Relaxed structures from a DFT study of Mg on Si's site in Si (Fd-3m)

They can include metastable forms and reference structures, such as a clean host or a free molecule. Learned potentials proposed many of the starting structures, and made any amorphous part.

A periodic cell (MgSi511, charge +1, net moment 3 μB), relaxed in r2SCAN:
512
Lattice="21.777 0 0 0 0 21.777 0 -21.777 0" pbc="T T T"
Si 10.892 -21.775 -0.002
Si 8.168 -19.051 -0.002
Si 13.611 -19.053 -0.002
Si 19.054 -19.054 -0.001
Si -0.002 -16.331 -0.002
Si 5.444 -16.331 -0.002
Si 10.889 -16.332 -0.002
Si 16.332 -16.332 -0.001
Si 2.721 -13.612 -0.001
Si 8.167 -13.612 -0.002
Si 13.61 -13.611 -0.001
Si 19.053 -13.612 -0.002
Si 10.889 -10.889 -0.001
Si 16.331 -10.89 -0.002
Si 21.774 -10.893 -0.002
Si 8.167 -8.167 -0.001
Si 13.612 -8.167 -0.002
Si 19.05 -8.169 -0.002
Si 16.331 -5.444 -0.001
Si 13.612 -2.721 -0.002
Si -0.001 0.001 -0.001
Si 16.33 0.002 -0.002
Si 4.092 -6.838 1.329
Si 1.329 -4.075 1.329
Si 6.837 -4.1 1.329
Si 4.066 -1.33 1.329
Si 1.357 -20.409 1.357
Si 6.804 -20.412 1.362
Si 12.251 -20.414 1.361
Si 17.69 -20.414 1.358
Si 4.082 -17.69 1.359
Si 9.528 -17.691 1.361
Si 14.971 -17.693 1.36
Si 20.413 -17.69 1.358
Si 1.36 -14.971 1.36
Si 6.806 -14.972 1.36
Si 12.25 -14.972 1.36
Si 17.692 -14.971 1.36
Si 4.083 -12.253 1.359
Si 9.529 -12.253 1.358
Si 14.971 -12.251 1.36
Si 20.414 -12.252 1.361
Si 1.361 -9.532 1.361
Si 6.808 -9.533 1.358
Si 12.253 -9.53 1.358
Si 17.691 -9.529 1.361
Si 9.534 -6.809 1.357
Si 14.972 -6.806 1.36
Si 20.411 -6.805 1.361
Si 12.253 -4.084 1.359
Si 17.691 -4.082 1.359
Si 9.532 -1.362 1.362
Si 14.971 -1.36 1.36
Si 20.41 -1.358 1.358
Si 2.59 -5.577 2.584
Si 5.591 -2.576 2.575
Si 2.72 -21.763 2.724
Si 8.191 -21.752 2.718
Si 19.049 -21.774 2.721
Si 16.331 -19.053 2.721
Si 5.445 -19.048 2.721
Si 10.898 -19.045 2.719
Si 21.774 -19.049 2.721
Si 2.721 -16.331 2.721
Si 8.167 -16.331 2.721
Si 13.612 -16.33 2.721
Si 19.053 -16.331 2.722
Si -0.002 -13.612 2.722
Si 5.444 -13.612 2.721
Si 10.89 -13.612 2.722
Si 16.33 -13.613 2.721
Si 2.721 -10.895 2.721
Si 8.169 -10.894 2.721
Si 13.612 -10.89 2.722
Si 19.044 -10.899 2.719
Si 5.444 -8.179 2.722
Si 10.894 -8.169 2.721
Si 16.331 -8.167 2.722
Si 21.751 -8.192 2.719
Si 8.18 -5.446 2.724
Si 13.612 -5.444 2.721
Si 19.048 -5.445 2.721
Si 10.895 -2.721 2.721
Si 16.331 -2.721 2.721
Si 21.765 -2.722 2.722
Si 13.612 0.002 2.721
Si 4.083 -20.406 4.083
Si 9.544 -20.399 4.088
Si 14.971 -20.414 4.083
Si 20.397 -20.398 4.078
Si 1.359 -17.691 4.082
Si 6.807 -17.69 4.084
Si 12.255 -17.688 4.084
Si 17.687 -17.688 4.081
Si 4.083 -14.972 4.083
Si 9.528 -14.972 4.083
Si 14.971 -14.972 4.082
Si 20.414 -14.971 4.083
Si 1.359 -12.252 4.084
Si 6.806 -12.253 4.082
Si 12.255 -12.256 4.081
Si 17.687 -12.255 4.084
Si 4.083 -9.536 4.083
Si 9.545 -9.546 4.078
Si 14.972 -9.529 4.083
Si 20.398 -9.545 4.087
Si 1.333 -6.833 4.09
Si 6.837 -6.838 4.074
Si 12.253 -6.807 4.082
Si 17.691 -6.807 4.084
Mg 4.081 -4.085 4.085
Si 9.537 -4.083 4.083
Si 14.972 -4.083 4.083
Si 20.407 -4.083 4.083
Si 12.253 -1.359 4.084
Si 17.691 -1.359 4.082
Si 1.329 -1.329 4.075
Si 6.836 -1.33 4.1
Si 5.441 -21.763 5.446
Si 10.894 -21.774 5.445
Si 21.749 -21.75 5.448
Si 13.612 -19.053 5.444
Si 2.721 -19.048 5.445
Si 8.169 -19.049 5.445
Si 19.044 -19.044 5.448
Si -0.001 -16.331 5.444
Si 5.444 -16.331 5.445
Si 10.89 -16.331 5.444
Si 16.33 -16.33 5.446
Si 2.721 -13.612 5.445
Si 8.167 -13.612 5.444
Si 13.613 -13.613 5.446
Si 19.053 -13.611 5.444
Si 5.445 -10.895 5.445
Si 10.899 -10.899 5.448
Si 16.332 -10.889 5.445
Si 21.774 -10.893 5.445
Si 2.723 -8.176 5.443
Si 8.193 -8.194 5.448
Si 13.612 -8.167 5.445
Si 19.05 -8.169 5.445
Si 10.895 -5.445 5.445
Si 16.331 -5.444 5.445
Si 21.767 -5.443 5.443
Si 8.18 -2.724 5.446
Si 13.612 -2.721 5.445
Si 19.049 -2.721 5.445
Si 16.331 0.001 5.444
Si 5.582 -5.577 5.576
Si 2.591 -2.585 5.575
Si 1.361 -20.411 6.805
Si 6.809 -20.409 6.809
Si 12.252 -20.413 6.808
Si 17.691 -20.414 6.806
Si 4.083 -17.691 6.807
Si 9.529 -17.69 6.807
Si 14.971 -17.693 6.806
Si 20.414 -17.691 6.805
Si 1.36 -14.972 6.806
Si 6.806 -14.971 6.806
Si 12.25 -14.971 6.806
Si 17.693 -14.971 6.806
Si 4.082 -12.252 6.807
Si 9.528 -12.252 6.805
Si 20.414 -12.252 6.808
Si 14.972 -12.25 6.806
Si 1.358 -9.532 6.808
Si 6.804 -9.532 6.805
Si 12.252 -9.529 6.805
Si 17.691 -9.529 6.807
Si 4.076 -6.833 6.833
Si 9.532 -6.805 6.805
Si 14.972 -6.806 6.806
Si 20.412 -6.808 6.808
Si 1.333 -4.089 6.833
Si 6.837 -4.075 6.837
Si 12.253 -4.082 6.807
Si 17.691 -4.084 6.807
Si 9.534 -1.357 6.809
Si 14.972 -1.36 6.806
Si 20.411 -1.361 6.805
Si 4.091 -1.329 6.837
Si 2.717 -21.75 8.194
Si 10.889 -19.054 8.167
Si 16.331 -19.053 8.168
Si 21.774 -19.051 8.168
Si 5.445 -19.049 8.169
Si 2.721 -16.331 8.167
Si 8.168 -16.331 8.168
Si 13.61 -16.332 8.168
Si 19.053 -16.331 8.168
Si -0.002 -13.612 8.168
Si 5.444 -13.612 8.167
Si 10.889 -13.612 8.168
Si 16.333 -13.61 8.168
Si 2.721 -10.893 8.169
Si 8.168 -10.893 8.169
Si 13.612 -10.889 8.168
Si 19.054 -10.889 8.167
Si -0.001 -8.167 8.166
Si 5.447 -8.192 8.192
Si 10.892 -8.168 8.168
Si 16.331 -8.167 8.168
Si 2.723 -5.443 8.176
Si 8.193 -5.449 8.193
Si 13.612 -5.444 8.167
Si 19.05 -5.445 8.169
Si 5.443 -2.722 8.178
Si 10.894 -2.721 8.169
Si 16.331 -2.721 8.167
Si 21.751 -2.719 8.192
Si 8.167 0.001 8.167
Si 13.612 0.002 8.168
Si 19.05 0.002 8.169
Si 4.088 -20.398 9.546
Si 9.528 -20.415 9.528
Si 14.971 -20.414 9.529
Si 20.416 -20.416 9.527
Si 1.36 -17.691 9.529
Si 6.807 -17.69 9.53
Si 12.249 -17.693 9.528
Si 17.693 -17.693 9.528
Si 4.083 -14.971 9.529
Si 9.528 -14.971 9.529
Si 14.971 -14.971 9.528
Si 20.414 -14.971 9.529
Si 1.358 -12.252 9.529
Si 6.805 -12.252 9.529
Si 12.249 -12.249 9.528
Si 17.693 -12.249 9.528
Si 4.079 -9.545 9.544
Si 9.526 -9.527 9.527
Si 14.971 -9.529 9.529
Si 20.415 -9.528 9.528
Si 1.358 -6.808 9.531
Si 6.805 -6.805 9.532
Si 12.252 -6.805 9.529
Si 17.691 -6.807 9.529
Si 4.083 -4.083 9.536
Si 9.545 -4.078 9.545
Si 14.972 -4.083 9.529
Si 20.398 -4.087 9.544
Si 1.361 -1.361 9.532
Si 6.808 -1.358 9.533
Si 12.252 -1.358 9.53
Si 17.691 -1.361 9.529
Si 5.445 -21.774 10.894
Si 8.167 -19.054 10.889
Si 13.61 -19.054 10.89
Si 19.054 -19.054 10.889
Si 2.718 -19.044 10.899
Si 5.444 -16.331 10.89
Si 10.889 -16.333 10.89
Si 16.332 -16.332 10.889
Si 21.775 -16.331 10.89
Si 2.721 -13.611 10.889
Si 8.167 -13.612 10.89
Si 13.61 -13.61 10.889
Si 19.054 -13.61 10.889
Si -0.001 -10.889 10.889
Si 5.447 -10.899 10.899
Si 10.889 -10.889 10.889
Si 16.333 -10.889 10.889
Si 2.721 -8.169 10.893
Si 8.168 -8.169 10.893
Si 13.612 -8.168 10.89
Si 19.054 -8.167 10.889
Si 5.445 -5.445 10.894
Si 10.899 -5.448 10.899
Si 16.332 -5.444 10.889
Si 21.774 -5.445 10.893
Si 2.721 -2.721 10.894
Si 8.169 -2.721 10.894
Si 13.612 -2.721 10.89
Si 19.044 -2.719 10.899
Si 10.889 0.001 10.889
Si 16.331 0.002 10.89
Si 21.774 0.002 10.892
Si 17.693 -20.415 12.25
Si 14.971 -17.693 12.25
Si 20.415 -17.693 12.249
Si 12.249 -14.971 12.25
Si 17.693 -14.971 12.25
Si 9.527 -12.249 12.25
Si 14.971 -12.249 12.25
Si 20.414 -12.249 12.25
Si 12.249 -9.527 12.249
Si 17.693 -9.528 12.25
Si 14.972 -6.806 12.25
Si 1.36 -20.414 12.252
Si 6.807 -20.414 12.252
Si 12.249 -20.415 12.25
Si 4.085 -17.688 12.256
Si 9.528 -17.693 12.25
Si 1.36 -14.971 12.25
Si 6.806 -14.971 12.251
Si 4.081 -12.255 12.255
Si 1.358 -9.529 12.252
Si 6.805 -9.529 12.252
Si 4.082 -6.807 12.252
Si 9.528 -6.805 12.252
Si 20.414 -6.807 12.252
Si 1.359 -4.084 12.252
Si 6.806 -4.082 12.252
Si 12.255 -4.081 12.255
Si 17.687 -4.084 12.255
Si 4.083 -1.359 12.252
Si 9.529 -1.358 12.253
Si 14.971 -1.36 12.251
Si 20.414 -1.361 12.252
Si 5.444 -19.053 13.612
Si 10.889 -19.054 13.611
Si 16.332 -19.054 13.611
Si 21.775 -19.053 13.612
Si 2.72 -16.33 13.613
Si 8.167 -16.332 13.611
Si 13.61 -16.332 13.611
Si 19.054 -16.332 13.611
Si -0.002 -13.61 13.61
Si 5.444 -13.613 13.613
Si 10.889 -13.611 13.611
Si 16.332 -13.61 13.611
Si 2.721 -10.889 13.611
Si 8.167 -10.89 13.612
Si 13.61 -10.889 13.611
Si 19.053 -10.889 13.61
Si -0.002 -8.167 13.612
Si 5.444 -8.167 13.612
Si 10.889 -8.168 13.612
Si 16.333 -8.167 13.61
Si 2.721 -5.445 13.612
Si 8.167 -5.444 13.612
Si 13.613 -5.445 13.613
Si 19.053 -5.444 13.611
Si -0.002 -2.721 13.612
Si 5.445 -2.721 13.612
Si 10.89 -2.721 13.612
Si 16.33 -2.721 13.613
Si 2.722 0.001 13.612
Si 8.168 0.002 13.612
Si 13.61 0.001 13.611
Si 19.053 0.002 13.612
Si 4.083 -20.414 14.971
Si 9.528 -20.414 14.972
Si 14.971 -20.415 14.972
Si 20.414 -20.414 14.972
Si 1.36 -17.693 14.972
Si 6.806 -17.693 14.972
Si 12.249 -17.693 14.972
Si 17.693 -17.693 14.972
Si 4.083 -14.972 14.972
Si 9.527 -14.971 14.972
Si 14.971 -14.971 14.972
Si 20.415 -14.971 14.971
Si 6.806 -12.251 14.971
Si 1.36 -12.25 14.971
Si 12.25 -12.25 14.971
Si 17.693 -12.249 14.972
Si 4.083 -9.529 14.971
Si 9.528 -9.529 14.972
Si 14.971 -9.527 14.971
Si 20.414 -9.529 14.971
Si 1.36 -6.806 14.971
Si 6.806 -6.806 14.971
Si 12.25 -6.805 14.971
Si 17.693 -6.806 14.971
Si 4.083 -4.083 14.971
Si 9.528 -4.083 14.971
Si 14.971 -4.082 14.972
Si 20.414 -4.083 14.971
Si 1.36 -1.36 14.971
Si 6.806 -1.36 14.971
Si 12.25 -1.36 14.972
Si 17.692 -1.36 14.972
Si 2.721 -19.053 16.331
Si 8.168 -19.053 16.332
Si 13.61 -19.054 16.333
Si 19.053 -19.054 16.333
Si -0.002 -16.332 16.332
Si 5.445 -16.33 16.33
Si 10.888 -16.332 16.333
Si 16.332 -16.332 16.332
Si 2.72 -13.613 16.33
Si 8.167 -13.611 16.333
Si 13.61 -13.611 16.332
Si 19.054 -13.61 16.332
Si 5.444 -10.89 16.331
Si 10.889 -10.889 16.333
Si 16.332 -10.889 16.332
Si 21.775 -10.889 16.331
Si 2.721 -8.167 16.331
Si 8.167 -8.167 16.331
Si 13.61 -8.167 16.332
Si 19.053 -8.168 16.331
Si -0.001 -5.444 16.331
Si 5.444 -5.444 16.331
Si 10.89 -5.444 16.331
Si 16.33 -5.445 16.33
Si 2.721 -2.721 16.331
Si 8.167 -2.721 16.331
Si 13.612 -2.721 16.33
Si 19.053 -2.721 16.331
Si -0.002 0.002 16.33
Si 5.444 0.002 16.331
Si 10.889 0.002 16.332
Si 16.332 0.001 16.333
Si 1.358 -20.413 17.69
Si 6.805 -20.414 17.691
Si 12.249 -20.415 17.694
Si 17.693 -20.415 17.693
Si 4.082 -17.688 17.688
Si 9.527 -17.693 17.694
Si 14.971 -17.693 17.693
Si 20.414 -17.693 17.693
Si 1.36 -14.971 17.693
Si 6.806 -14.972 17.693
Si 12.249 -14.971 17.693
Si 17.693 -14.971 17.693
Si 4.085 -12.256 17.688
Si 9.528 -12.25 17.693
Si 14.971 -12.25 17.693
Si 20.415 -12.249 17.694
Si 1.36 -9.529 17.691
Si 6.807 -9.53 17.69
Si 12.25 -9.528 17.693
Si 17.693 -9.527 17.694
Si 4.084 -6.807 17.69
Si 9.53 -6.807 17.69
Si 14.971 -6.805 17.693
Si 20.414 -6.805 17.691
Si 1.359 -4.082 17.69
Si 6.807 -4.084 17.69
Si 12.255 -4.084 17.688
Si 17.687 -4.081 17.688
Si 4.082 -1.359 17.69
Si 9.528 -1.361 17.691
Si 14.971 -1.36 17.693
Si 20.413 -1.358 17.69
Si 2.721 -21.774 19.049
Si 5.447 -19.045 19.045
Si 2.718 -10.899 19.044
Si 5.445 -8.169 19.049
Si 2.721 -5.445 19.048
Si 8.169 -5.445 19.049
Si 19.044 -5.448 19.044
Si 5.445 -2.721 19.048
Si 10.898 -2.719 19.045
Si 21.774 -2.721 19.049
Si 8.168 -21.775 19.051
Si -0.001 -19.054 19.054
Si 10.888 -19.054 19.054
Si 16.332 -19.054 19.054
Si 2.721 -16.331 19.053
Si 8.167 -16.332 19.054
Si 13.61 -16.332 19.054
Si 19.053 -16.333 19.054
Si 5.444 -13.612 19.053
Si 10.889 -13.61 19.054
Si 16.332 -13.611 19.054
Si 21.775 -13.612 19.053
Si 8.167 -10.889 19.054
Si 13.61 -10.889 19.054
Si 19.054 -10.889 19.054
Si 10.889 -8.167 19.054
Si 16.331 -8.168 19.053
Si 21.774 -8.168 19.051
Si 13.612 -5.444 19.053
Si 16.331 -2.721 19.053
Si 13.611 0.002 19.053
Si 19.054 0.001 19.054
Si 4.078 -20.399 20.399
Si 9.527 -20.416 20.416
Si 14.971 -20.414 20.414
Si 20.414 -20.415 20.415
Si 1.358 -17.69 20.413
Si 6.805 -17.691 20.414
Si 12.249 -17.693 20.415
Si 17.693 -17.693 20.415
Si 4.083 -14.972 20.414
Si 9.528 -14.972 20.414
Si 14.971 -14.971 20.415
Si 20.414 -14.971 20.414
Si 1.36 -12.252 20.414
Si 6.807 -12.253 20.413
Si 12.25 -12.25 20.415
Si 17.693 -12.249 20.415
Si 4.088 -9.546 20.398
Si 9.528 -9.528 20.415
Si 14.971 -9.529 20.414
Si 20.416 -9.527 20.416
Si 1.361 -6.805 20.411
Si 6.809 -6.809 20.409
Si 12.253 -6.807 20.413
Si 17.691 -6.805 20.414
Si 4.083 -4.083 20.405
Si 9.544 -4.088 20.399
Si 14.971 -4.083 20.414
Si 20.397 -4.078 20.398
Si 1.357 -1.357 20.409
Si 6.804 -1.362 20.411
Si 12.252 -1.361 20.414
Si 17.69 -1.358 20.414
Si 2.717 -8.194 21.75
Si 21.749 -5.449 21.75
Si 5.448 -21.752 21.752
Si 2.721 -19.049 21.774
Si 5.445 -10.894 21.774
Si 5.442 -5.446 21.763
Si 10.894 -5.445 21.774
Si 2.72 -2.724 21.763
Si 8.191 -2.718 21.752
Si 19.049 -2.721 21.774
